Relaxed structures from a DFT study of the gas-phase oxidative addition WCp2 + H2 → WH2Cp2

They can include metastable forms and fragments. Learned potentials proposed many of the starting structures.

A free molecule (10 C, 12 H and 1 W atoms, singlet), relaxed in ωB97X-D3(BJ):
23
pbc="F F F"
W -0.138 0.263 0.091
C 0.527 1.722 -1.612
H 0.738 2.775 -1.443
C -0.73 1.184 -1.975
H -1.642 1.758 -2.128
C -0.617 -0.236 -2.068
H -1.4 -0.921 -2.386
C 0.753 -0.564 -1.77
H 1.192 -1.557 -1.821
C 1.462 0.652 -1.468
H 2.524 0.756 -1.256
C 1.089 -0.662 1.758
H 2.161 -0.524 1.887
C 0.062 0.082 2.414
H 0.218 0.941 3.063
C -1.195 -0.454 2.05
H -2.162 -0.075 2.376
C -0.99 -1.549 1.157
H -1.764 -2.199 0.754
C 0.433 -1.688 0.99
H 0.931 -2.473 0.426
H 0.224 1.788 0.754
H -1.677 0.98 0.206
